Relaxed surfaces of TiTa7TcCu7N16 (C2/m)

Miller indices refer to the conventional cell with roughly a = 10.9 Å, b = 12.5 Å, c = 6.9 Å, beta = 122.5°. A slab's termination, or an adsorbate's site, needn't be the most stable one. Unless it was free, the lattice is the bulk crystal's, which may come from another functional.

A (130) slab (42 Cu, 96 N, 42 Ta, 6 Tc and 6 Ti atoms), relaxed in r2SCAN with the first 70 atoms held:
192
Lattice="13.8157 0 0 5.1235 15.1061 0 0 0 26.5388" pbc="T T F"
N 6.427 3.312 11.243
N 13.335 3.312 11.243
Ta 8.021 14.834 11.225
Ta 14.929 14.834 11.225
N 9.886 13.903 11.504
N 16.793 13.903 11.504
Ta 1.235 2.388 11.661
Ta 8.143 2.388 11.661
Cu 4.765 2.614 11.674
Cu 11.673 2.614 11.674
N 5.152 6.13 11.683
N 12.06 6.13 11.683
N 3.279 1.559 12.044
N 10.187 1.559 12.044
Tc 3.454 5.169 12.12
Ti 6.908 5.169 12.12
Tc 10.362 5.169 12.12
Ti 13.816 5.169 12.12
N 3.629 8.779 12.196
N 10.536 8.779 12.196
N 1.756 4.208 12.556
N 8.664 4.208 12.556
Cu 9.051 7.725 12.565
Cu 15.959 7.725 12.565
Ta 5.673 7.95 12.578
Ta 12.581 7.95 12.578
N 9.054 11.542 12.736
N 15.961 11.542 12.736
N 7.388 7.027 12.997
N 14.296 7.027 12.997
Ta 4.01 10.611 13.014
Ta 10.918 10.611 13.014
N 7.639 14.245 13.143
N 14.547 14.245 13.143
Cu 7.464 10.724 13.262
Cu 14.372 10.724 13.262
N 5.875 9.789 13.532
N 12.783 9.789 13.532
Ta 9.684 13.412 13.516
Ta 16.591 13.412 13.516
N 1.011 1.824 13.639
N 7.919 1.824 13.639
Cu 6.154 13.273 13.694
Cu 13.061 13.273 13.694
N 4.491 12.489 13.936
N 11.399 12.489 13.936
Ta 2.897 0.996 14.016
Cu 6.351 0.996 14.016
Ta 9.805 0.996 14.016
Cu 13.259 0.996 14.016
N 6.427 4.608 14.096
N 13.335 4.608 14.096
Cu 4.765 3.824 14.338
Cu 11.673 3.824 14.338
N 4.783 0.167 14.392
N 11.691 0.167 14.392
Ta 8.143 3.685 14.516
Ta 15.05 3.685 14.516
N 5.043 7.308 14.5
N 11.951 7.308 14.5
Cu 3.454 6.373 14.77
Cu 10.362 6.373 14.77
N 3.279 2.852 14.889
N 10.187 2.852 14.889
Ta 6.908 6.486 15.018
Ta 13.816 6.486 15.018
N 3.53 10.07 15.035
N 10.438 10.07 15.035
N 8.772 5.556 15.296
N 15.68 5.556 15.296
N 7.726 11.602 7.383
N 14.634 11.602 7.383
Cu 6.219 10.703 7.793
Cu 13.127 10.703 7.793
Ta 9.439 11.02 8.084
Ta 16.347 11.02 8.084
N 4.512 10.327 8.374
N 11.42 10.327 8.374
N 6.252 1.776 8.596
N 13.16 1.776 8.596
Ti 7.649 13.213 8.604
Ti 14.557 13.213 8.604
N 5.635 13.847 8.55
N 12.543 13.847 8.55
N 9.661 12.818 8.756
N 16.569 12.818 8.756
Cu 4.559 0.994 8.89
Cu 11.467 0.994 8.89
Ta 0.893 0.559 9.034
Ta 7.801 0.559 9.034
N 4.946 4.63 9.016
N 11.853 4.63 9.016
N 2.881 0.153 9.055
N 9.788 0.153 9.055
Ta 6.644 3.548 9.337
Ta 13.552 3.548 9.337
Tc 4.674 12.235 9.268
Tc 11.582 12.235 9.268
N 3.631 7.418 9.425
N 10.539 7.419 9.425
Cu 3.336 3.788 9.511
Cu 10.244 3.788 9.511
N 1.66 2.959 9.703
N 8.568 2.959 9.703
Ta 5.389 6.345 9.785
Ta 12.297 6.345 9.785
N 9.065 10.203 9.793
N 15.973 10.203 9.793
Cu 9.011 6.418 9.892
Cu 15.919 6.418 9.892
N 7.29 5.709 10.002
N 14.198 5.709 10.002
Ta 4.094 9.131 10.082
Ta 11.002 9.131 10.082
Cu 7.498 9.384 10.323
Cu 14.405 9.384 10.323
N 7.522 12.869 10.513
N 14.43 12.869 10.513
N 5.925 8.478 10.583
N 12.833 8.478 10.583
Ta 9.407 12.062 10.783
Ta 16.315 12.062 10.783
N 0.937 0.448 10.997
N 7.845 0.448 10.997
N 4.464 11.263 11.101
N 11.372 11.263 11.101
Cu 6.223 11.875 11.338
Cu 13.131 11.875 11.338
Cu 11.355 14.936 11.513
Cu 18.263 14.936 11.513
N 9.173 12.847 15.436
N 16.081 12.847 15.436
Ta 5.165 9.086 15.519
Ta 12.073 9.086 15.519
Cu 8.803 9.412 15.491
Cu 15.71 9.412 15.491
N 7.345 8.341 15.776
N 14.252 8.341 15.776
Ti 10.872 11.934 15.793
Ti 17.78 11.934 15.793
Tc 7.488 12.078 16.048
Tc 14.396 12.079 16.048
N 2.474 0.488 16.062
N 9.382 0.488 16.062
N 5.866 10.947 16.215
N 12.774 10.948 16.215
Cu 6.101 14.508 16.327
Cu 13.009 14.508 16.327
N 7.997 3.237 16.576
N 14.905 3.237 16.576
Ta 9.384 14.759 16.617
Ta 16.292 14.759 16.617
Cu 6.33 2.432 16.699
Cu 13.238 2.432 16.699
Ta 3.157 2.48 16.752
Ta 10.065 2.48 16.752
N 11.366 13.739 16.798
N 18.274 13.739 16.798
N 6.584 5.975 16.981
N 13.492 5.975 16.981
N 4.817 1.447 17.102
N 11.725 1.447 17.102
Cu 4.976 5.072 17.176
Cu 11.884 5.072 17.176
Ta 1.759 5.176 17.211
Ta 8.667 5.176 17.211
N 5.116 8.643 17.503
N 12.023 8.643 17.503
N 3.4 4.211 17.644
N 10.308 4.211 17.644
Cu 3.489 7.777 17.665
Cu 10.397 7.777 17.665
Ta 7.217 7.904 17.673
Ta 14.125 7.904 17.673
N 10.556 11.238 17.883
N 17.464 11.238 17.883
N 8.834 6.91 18.144
N 15.741 6.91 18.144
Cu 8.843 10.533 18.063
Cu 15.751 10.533 18.063
Ta 5.763 10.615 18.138
Ta 12.671 10.615 18.138
N 9.137 13.93 18.411
N 16.045 13.93 18.411
Ta 10.919 12.994 18.509
Ta 17.827 12.994 18.509
Cu 7.512 13.029 18.601
Cu 14.42 13.029 18.601
N 7.35 9.614 18.667
N 14.258 9.614 18.667
N 5.814 12.392 19.088
N 12.722 12.392 19.088

A (010) slab (28 Cu, 64 N, 28 Ta, 4 Tc and 4 Ti atoms), relaxed in r2SCAN with the first 48 atoms held:
128
Lattice="10.8465 0 0 -3.4654 11.6787 0 0 0 27.5147" pbc="T T F"
Cu 4.357 2.883 12.096
Cu -0.666 2.956 12.096
Cu 8.047 8.723 12.096
Cu 3.025 8.796 12.096
Ta 8.207 0.208 12.201
N 4.504 1.033 12.196
N 9.98 1.116 12.2
N 4.557 4.723 12.2
N -0.813 4.806 12.196
Ta 6.33 5.632 12.201
Ta 1.051 6.047 12.201
N 8.194 6.872 12.196
N 2.824 6.955 12.2
N -2.599 10.563 12.2
N 2.877 10.646 12.196
Ta -0.826 11.471 12.201
Cu 1.845 2.92 13.544
Cu 5.536 8.759 13.544
Ta 5.423 0 13.699
N 1.81 1.062 13.685
N 1.881 4.777 13.685
Ta -1.733 5.839 13.699
N 5.5 6.901 13.685
N 5.571 10.617 13.685
Ta 0 0 13.816
N 7.233 1.062 13.83
N 7.304 4.777 13.83
Ta 3.691 5.839 13.816
N 0.077 6.901 13.83
N 0.148 10.617 13.83
Cu 7.269 2.92 13.971
Cu 0.113 8.759 13.971
Ta 2.784 0.208 15.314
N 9.927 1.033 15.319
N 4.557 1.116 15.315
N -0.866 4.723 15.315
N 4.61 4.806 15.319
Ta 0.907 5.632 15.314
Ta 6.474 6.047 15.314
N 2.771 6.872 15.319
N 8.247 6.955 15.315
N -2.546 10.646 15.319
N 2.824 10.563 15.315
Ta 4.598 11.471 15.314
Cu 9.78 2.883 15.419
Cu 4.757 2.956 15.419
Cu 2.624 8.723 15.419
Cu -2.399 8.796 15.419
N 1.678 1.059 7.539
N 2.012 4.781 7.539
N 5.369 6.898 7.539
N 5.703 10.62 7.539
Cu 1.845 2.92 7.718
Cu 5.536 8.759 7.718
Ta 0 0 7.83
Ta 3.691 5.839 7.83
Ta 2.687 0.342 9.127
N 9.895 1.052 9.102
N 4.642 4.787 9.102
Ta 1.003 5.497 9.127
Ta 6.378 6.182 9.127
N 2.739 6.891 9.102
N -2.514 10.627 9.102
Ta 4.694 11.336 9.127
N 4.464 1.143 9.18
N -0.773 4.696 9.18
N 8.154 6.983 9.18
N 2.917 10.535 9.18
Cu -0.636 2.873 9.278
Cu 4.327 2.967 9.278
Cu 3.055 8.712 9.278
Cu 8.017 8.806 9.278
Tc 1.845 2.92 10.441
Tc 5.536 8.759 10.441
Ta 5.423 0 10.491
N 7.292 1.057 10.515
N 7.245 4.782 10.515
Ta -1.733 5.839 10.491
N 0.137 6.897 10.515
N 0.089 10.621 10.515
Cu 7.269 2.92 10.649
Cu 0.113 8.759 10.649
N 1.777 1.003 10.74
N 1.914 4.836 10.74
N 5.467 6.842 10.74
N 5.604 10.676 10.74
Ti 0 0 10.771
Ti 3.691 5.839 10.771
Ti 5.423 0 16.743
Ti -1.733 5.839 16.743
N 7.2 1.003 16.775
N 7.337 4.836 16.775
N 0.044 6.842 16.774
N 0.181 10.676 16.774
Cu 1.845 2.92 16.865
Cu 5.536 8.759 16.865
Ta 0 0 17.024
N 1.869 1.057 17
N 1.821 4.782 17
Ta 3.691 5.839 17.024
N 5.56 6.897 17
N 5.512 10.621 17
Tc 7.269 2.92 17.074
Tc 0.113 8.759 17.074
Cu 4.787 2.873 18.237
Cu 9.75 2.967 18.237
Cu -2.368 8.712 18.237
Cu 2.594 8.806 18.237
N 9.887 1.143 18.335
N 4.65 4.696 18.335
N 2.731 6.983 18.335
N -2.506 10.535 18.335
Ta 8.11 0.342 18.388
N 4.471 1.052 18.412
N -0.781 4.787 18.412
Ta 6.427 5.497 18.388
Ta 0.954 6.182 18.388
N 8.162 6.891 18.412
N 2.909 10.627 18.412
Ta -0.729 11.336 18.388
Ta 5.423 0 19.684
Ta -1.733 5.839 19.684
Cu 7.269 2.92 19.797
Cu 0.113 8.759 19.797
N 7.102 1.059 19.976
N 7.435 4.781 19.976
N -0.054 6.898 19.976
N 0.28 10.62 19.976

A (130) slab (42 Cu, 96 N, 42 Ta, 6 Tc and 6 Ti atoms), relaxed in r2SCAN with the first 80 atoms held:
192
Lattice="13.8157 0 0 5.1235 15.1061 0 0 0 26.5745" pbc="T T F"
N 5.875 4.62 11.135
N 12.783 4.62 11.135
Ta 9.684 8.243 11.119
Ta 16.591 8.243 11.119
N 6.135 11.761 11.243
N 13.043 11.761 11.243
Cu 6.154 8.104 11.297
Cu 13.061 8.104 11.297
N 4.491 7.32 11.539
N 11.399 7.32 11.539
Cu 4.567 10.932 11.619
Ta 8.021 10.932 11.619
Cu 11.475 10.932 11.619
Ta 14.929 10.932 11.619
N 11.551 14.545 11.699
N 18.459 14.545 11.699
Cu 9.888 13.761 11.941
Cu 16.796 13.761 11.941
N 9.907 10.104 11.996
N 16.815 10.104 11.996
N 5.043 2.139 12.103
N 11.951 2.139 12.103
Ta 6.358 13.622 12.119
Ta 13.266 13.622 12.119
Cu 3.454 1.204 12.373
Cu 10.362 1.204 12.373
N 8.403 12.789 12.492
N 15.311 12.789 12.492
Ta 6.908 1.317 12.621
Ta 13.816 1.317 12.621
N 3.53 4.901 12.638
N 10.438 4.901 12.638
N 1.865 0.386 12.899
N 8.772 0.386 12.899
Ta 5.245 3.978 13.057
Ta 12.153 3.978 13.057
Cu 1.867 4.203 13.07
Cu 8.775 4.203 13.07
N 9.162 7.72 13.079
N 16.07 7.72 13.079
N 7.29 3.149 13.439
N 14.198 3.149 13.439
Ti 4.01 6.759 13.515
Tc 7.464 6.759 13.515
Ti 10.918 6.759 13.515
Tc 14.372 6.759 13.515
N 7.639 10.368 13.591
N 14.547 10.368 13.591
N 5.767 5.797 13.952
N 12.674 5.797 13.952
Cu 6.154 9.314 13.961
Cu 13.061 9.314 13.961
Ta 9.684 9.539 13.974
Ta 16.591 9.539 13.974
N 6.156 13.131 14.131
N 13.064 13.131 14.131
N 4.491 8.616 14.392
N 11.399 8.616 14.392
Ta 8.021 12.2 14.41
Ta 14.929 12.2 14.41
N 6.526 0.728 14.539
N 13.434 0.728 14.539
Cu 4.567 12.313 14.658
Cu 11.475 12.313 14.658
N 9.886 11.378 14.928
N 16.793 11.378 14.928
Ta 6.786 15.001 14.912
Ta 13.694 15.001 14.912
N 5.022 3.413 15.035
N 11.93 3.413 15.035
Cu 10.164 14.862 15.09
Cu 17.072 14.862 15.09
N 8.501 14.079 15.332
N 15.409 14.079 15.332
Cu 3.454 2.585 15.412
Ta 6.908 2.585 15.412
Cu 10.362 2.585 15.412
Ta 13.816 2.585 15.412
N 3.53 6.197 15.492
N 10.438 6.197 15.492
N 2.235 5.012 7.455
N 9.143 5.012 7.455
Cu 7.476 4.32 7.872
Cu 14.384 4.32 7.872
N 7.551 7.774 7.957
N 14.458 7.774 7.957
N 5.835 3.534 8.124
N 12.743 3.534 8.124
Ta 4.012 4.357 8.051
Ta 10.92 4.356 8.051
Ta 9.115 6.748 8.474
Ta 16.023 6.748 8.474
Cu 6.017 6.899 8.464
Cu 12.924 6.899 8.464
N 6.072 10.45 8.461
N 12.98 10.45 8.461
N 4.351 6.124 8.733
N 11.259 6.124 8.733
Cu 4.528 9.532 8.92
Ta 7.717 9.497 8.928
Cu 11.436 9.532 8.92
Ta 14.625 9.497 8.928
N 4.588 13.198 8.968
N 11.495 13.198 8.968
N 9.803 8.677 9.104
N 16.711 8.677 9.104
Ta 6.223 12.214 9.343
Ta 13.131 12.214 9.343
N 5.12 0.923 9.362
N 12.028 0.923 9.362
Cu 9.859 12.463 9.393
Cu 16.767 12.463 9.393
N 8.325 11.438 9.588
N 15.233 11.438 9.588
N 3.63 3.63 9.777
N 10.538 3.63 9.777
Ti 11.776 14.893 9.814
Ti 18.683 14.893 9.814
Ta 5.742 2.678 9.924
Ta 12.649 2.678 9.924
Tc 8.604 15.089 9.98
Tc 15.512 15.089 9.98
N 6.841 14.12 10.083
N 13.749 14.12 10.083
Cu 2.109 2.626 10.19
Cu 9.017 2.626 10.19
N 9.009 6.357 10.395
N 15.917 6.357 10.395
N 7.412 1.813 10.578
N 14.32 1.813 10.578
Ta 4.148 5.48 10.743
Ta 11.056 5.48 10.743
Cu 7.44 5.52 10.83
Cu 14.347 5.52 10.83
N 7.614 9.056 10.827
N 14.522 9.056 10.827
Cu 8.773 5.545 15.734
Cu 15.681 5.545 15.734
N 1.907 1.735 15.794
N 8.814 1.735 15.794
Ta 5.198 5.307 15.815
Ta 12.106 5.307 15.815
N 9.061 8.964 15.96
N 15.969 8.964 15.96
N 7.394 4.458 16.192
N 14.302 4.458 16.192
Cu 7.488 7.973 16.181
Cu 14.396 7.973 16.181
Ta 3.894 8.201 16.637
Ta 10.802 8.201 16.637
N 7.728 11.675 16.599
N 14.636 11.675 16.599
N 5.879 7.133 16.734
N 12.787 7.133 16.734
Cu 6.041 10.896 16.752
Cu 12.949 10.896 16.752
Ta 9.678 11.045 16.799
Ta 16.585 11.045 16.799
N 6.207 14.424 16.943
N 13.115 14.424 16.943
N 4.462 9.975 17.132
N 11.37 9.975 17.132
Ti 8.221 13.644 17.191
Ti 15.129 13.644 17.191
Tc 11.266 14.33 17.441
Tc 18.174 14.33 17.441
N 6.594 2.12 17.451
N 13.502 2.12 17.451
N 10.074 12.823 17.547
N 16.982 12.823 17.547
Ta 1.783 1.279 17.717
Ta 8.691 1.279 17.717
Cu 4.871 1.417 17.702
Cu 11.779 1.417 17.702
N 5.155 4.658 17.891
N 12.062 4.658 17.891
N 3.436 0.274 18.02
N 10.344 0.274 18.02
Ta 7.286 4.061 18.086
Ta 14.194 4.061 18.086
Cu 3.521 3.832 18.169
Cu 10.428 3.832 18.169
N 3.737 7.349 18.442
N 10.645 7.349 18.442
Ta 5.515 6.446 18.502
Ta 12.423 6.446 18.502
N 1.949 3.003 18.634
N 8.857 3.003 18.634
Cu 9.027 6.475 18.68
Cu 15.935 6.475 18.68
N 7.321 5.838 19.041
N 14.229 5.838 19.041

A (20-1) slab (28 Cu, 64 N, 28 Ta, 4 Tc and 4 Ti atoms), relaxed in r2SCAN with the first 44 atoms held:
128
Lattice="12.182 0 0 0 12.4972 0 0 0 25.2984" pbc="T T F"
Ta 5.498 1.567 10.765
Ta 11.589 4.681 10.765
Ta 11.589 7.816 10.765
Ta 5.498 10.93 10.765
N 4.187 0 11.22
N 10.082 0 11.218
N 4.045 3.052 11.2
N 10.136 3.197 11.2
N 3.991 6.249 11.218
N 10.278 6.249 11.22
N 10.136 9.3 11.2
N 4.045 9.445 11.2
N 11.891 1.562 12.649
N 5.8 4.686 12.649
N 5.8 7.811 12.649
N 11.891 10.935 12.649
N 5.865 1.567 12.724
N 11.956 4.682 12.724
N 11.956 7.815 12.724
N 5.865 10.93 12.724
Cu 1.525 1.463 13.035
Cu 7.616 4.786 13.035
Cu 7.616 7.712 13.035
Cu 1.525 11.034 13.035
Ti 4.548 0 13.237
Ta 10.639 0 13.237
Ta 10.639 3.066 13.237
Ta 4.548 3.183 13.237
Ta 4.548 6.249 13.237
Ti 10.639 6.249 13.237
Ta 4.548 9.314 13.237
Ta 10.639 9.432 13.237
Cu 7.572 1.463 13.439
Cu 1.481 4.786 13.439
Cu 1.481 7.712 13.439
Cu 7.572 11.034 13.439
N 3.232 1.567 13.75
N 9.387 1.562 13.825
N 3.296 4.686 13.825
N 9.323 4.682 13.75
N 3.296 7.811 13.825
N 9.323 7.815 13.75
N 3.232 10.93 13.75
N 9.387 10.935 13.825
N 1.546 1.666 7.518
N 7.647 1.69 7.523
N 11.869 4.767 7.484
N 1.556 7.938 7.523
N 7.637 7.915 7.518
N 5.779 11.016 7.483
Cu 10.086 4.849 8.033
Cu 3.995 11.098 8.033
Cu 9.376 1.417 8.08
Ta 0.296 2.967 8.15
Cu 3.285 7.666 8.08
Ta 6.387 9.216 8.15
Ta 6.405 0.3 8.156
Cu 3.273 1.727 8.156
Ta 0.313 6.549 8.156
Cu 9.364 7.976 8.156
Cu 3.582 4.569 8.253
N 5.516 4.691 8.298
Cu 9.674 10.818 8.253
N 11.608 10.939 8.298
Ti 0.713 0.07 8.358
Ta 6.986 3.364 8.419
Ti 6.804 6.318 8.358
Ta 0.896 9.613 8.419
N 11.158 1.575 8.507
N 8.276 4.87 8.474
N 5.067 7.824 8.507
N 2.186 11.119 8.474
N 5.068 1.572 8.588
N 11.159 7.821 8.588
Cu 2.534 5.898 9.993
Cu 8.625 12.146 9.993
N 0.554 3.14 10.102
Cu 2.494 3.358 10.107
N 0.623 6.236 10.097
N 6.645 9.389 10.102
Cu 8.585 9.606 10.106
N 6.714 12.485 10.097
N 0.533 0.055 10.289
N 6.662 3.206 10.323
Tc 8.562 5.803 10.323
N 6.624 6.303 10.288
N 0.571 9.455 10.323
Tc 2.471 12.052 10.323
Ta 5.087 4.676 10.485
Ta 11.178 10.924 10.485
Ta 11.288 1.545 10.594
Ta 5.197 7.794 10.594
Cu 8.332 3.209 11.066
Cu 2.241 9.458 11.066
N 5.11 0.125 15.098
N 11.201 6.374 15.098
N 11.119 2.992 15.214
N 5.028 9.241 15.214
N 4.988 3.149 15.292
N 4.973 6.231 15.333
N 11.079 9.398 15.292
N 11.064 12.48 15.333
Cu 0.724 0.043 15.709
Ta 3.51 1.583 15.659
Ta 9.626 1.577 15.743
Cu 6.807 3.126 15.714
Cu 6.815 6.291 15.709
Ta 3.535 7.826 15.743
Ta 9.601 7.832 15.659
Cu 0.716 9.374 15.714
Cu 0.724 3.116 15.754
Ta 3.495 4.679 15.752
Ta 9.74 4.687 15.802
Cu 6.815 9.365 15.754
Ta 3.649 10.936 15.802
Ta 9.586 10.927 15.752
N 8.598 3.167 16.278
Tc 0.332 5.905 16.348
N 8.628 6.21 16.261
N 2.507 9.415 16.278
Tc 6.423 12.154 16.347
N 2.537 12.459 16.262
N 8.455 0.002 16.371
N 2.501 3.107 16.359
N 2.364 6.251 16.371
N 8.592 9.356 16.359
N 11.544 4.862 17.262
N 5.453 11.11 17.262

A (110) slab (28 Cu, 64 N, 28 Ta, 4 Tc and 4 Ti atoms), relaxed in r2SCAN with the first 56 atoms held:
128
Lattice="8.2738 0 0 -3.4358 12.9409 0 0 0 29.753" pbc="T T F"
N -0.549 3.811 11.883
N 1.87 10.282 11.883
Ta 1.24 2.63 11.998
Ta 3.659 9.1 11.998
N 2.978 1.572 12.181
Cu 2.244 5.942 12.159
N 5.397 8.043 12.181
Cu 4.663 12.412 12.159
Ta 4.196 3.3 12.92
N 2.327 4.214 12.852
Ta -1.659 9.77 12.92
N 4.746 10.685 12.852
N 5.91 2.102 13.03
Cu 5.568 6.393 13.019
N 0.055 8.573 13.03
Cu -0.287 12.863 13.019
N 5.358 4.696 13.737
N -0.497 11.167 13.737
Tc 5.9 0.293 13.881
Ti 7.11 3.529 13.881
Tc 0.045 6.764 13.881
Ti 1.255 9.999 13.881
N 0.587 2.361 14.026
N 3.006 8.831 14.026
Cu 0.377 0.664 14.743
N 0.036 4.955 14.732
Cu 2.796 7.135 14.743
N 2.455 11.425 14.732
Ta 1.75 3.757 14.843
Ta 4.169 10.228 14.843
N 3.618 2.843 14.91
N -2.236 9.313 14.91
Cu 3.702 1.115 15.603
N 2.968 5.485 15.581
Cu 6.121 7.586 15.603
N -2.887 11.955 15.581
Ta 4.706 4.427 15.764
Ta -1.149 10.898 15.764
N 6.494 3.246 15.879
N 0.639 9.716 15.879
Cu 6.441 1.49 16.474
N 5.991 5.937 16.462
Cu 0.586 7.961 16.474
N 0.136 12.408 16.462
Ta -0.618 4.642 16.697
Ta 1.801 11.113 16.697
N 1.226 3.715 16.844
N 3.645 10.185 16.844
N 0.608 6.367 17.43
N 3.027 12.837 17.43
Cu 1.181 2.058 17.577
Ta 2.39 5.293 17.577
Cu 3.6 8.528 17.577
Ta 4.809 11.763 17.577
N 4.173 4.219 17.725
N -1.682 10.689 17.725
Ta 5.71 6.84 7.548
N -1.065 5.711 7.565
N 4.327 1.76 8.195
N -1.596 8.322 8.163
Cu 7.174 4.12 8.504
N 4.202 12.671 8.489
Ta 0.079 7.036 8.648
Ta 5.936 0.847 8.65
N 1.83 6.136 8.661
N 1.281 8.758 9.021
N 7.144 2.352 9.084
Cu 1.581 10.673 9.1
N 4.745 6.715 9.226
Cu 4.05 11.032 9.277
Cu 1.569 4.473 9.36
Ta 0.547 0.943 9.501
Ta 2.85 7.55 9.459
N 2.328 0.179 9.571
Ta 3.465 1.733 9.918
N 1.654 2.744 9.949
Cu 4.782 5.041 10.034
N 4.146 9.314 10.01
Ta 5.927 8.368 10.139
Cu -0.671 11.451 10.113
N 5.332 0.762 10.477
N -0.565 7.16 10.455
N 4.696 3.435 10.909
N -1.186 9.848 10.865
Ta 6.467 2.536 11.064
Ta 0.645 8.973 11.055
Cu 1.899 12.02 11.244
Cu -0.491 5.528 11.281
N 2.349 7.575 11.324
N -0.061 1.099 11.351
N 1.111 0.381 18.326
N 3.59 6.838 18.33
Cu -1.761 9.023 18.445
Cu 4.071 2.505 18.495
Ta 5.335 5.943 18.451
N -1.186 4.671 18.681
N 1.336 11.155 18.654
Ta -0.481 12.001 18.746
Ta 5.901 0.079 19.243
N -1.642 7.356 19.153
N 3.961 0.793 19.319
Ta 0.128 6.081 19.417
Cu -0.741 3.098 19.554
N 1.824 5.055 19.592
Cu 1.347 9.546 19.592
N 3.997 11.712 19.838
N 1.387 7.727 20.012
N 7.011 1.425 20.115
Ta 0.523 0.484 20.19
Cu 4.257 9.895 20.226
Cu 1.73 3.357 20.335
N 4.717 5.272 20.414
Ta 3.185 6.648 20.615
N -1.441 12.053 20.566
Tc 5.273 3.454 20.663
N 4.426 8.188 20.89
Ti -2.038 7.861 20.959
Ti 3.383 0.889 21.205
N 1.707 1.712 21.172
Cu 2.422 11.259 21.177
N -0.565 6.416 21.478
Tc -0.235 10.885 21.456
Cu -1.113 4.647 21.609
N 4.537 2.463 21.803
Ta 0.776 7.737 21.835
N -0.753 9.19 21.983
N 0.94 12.139 22.017
N 2.331 6.771 22.327
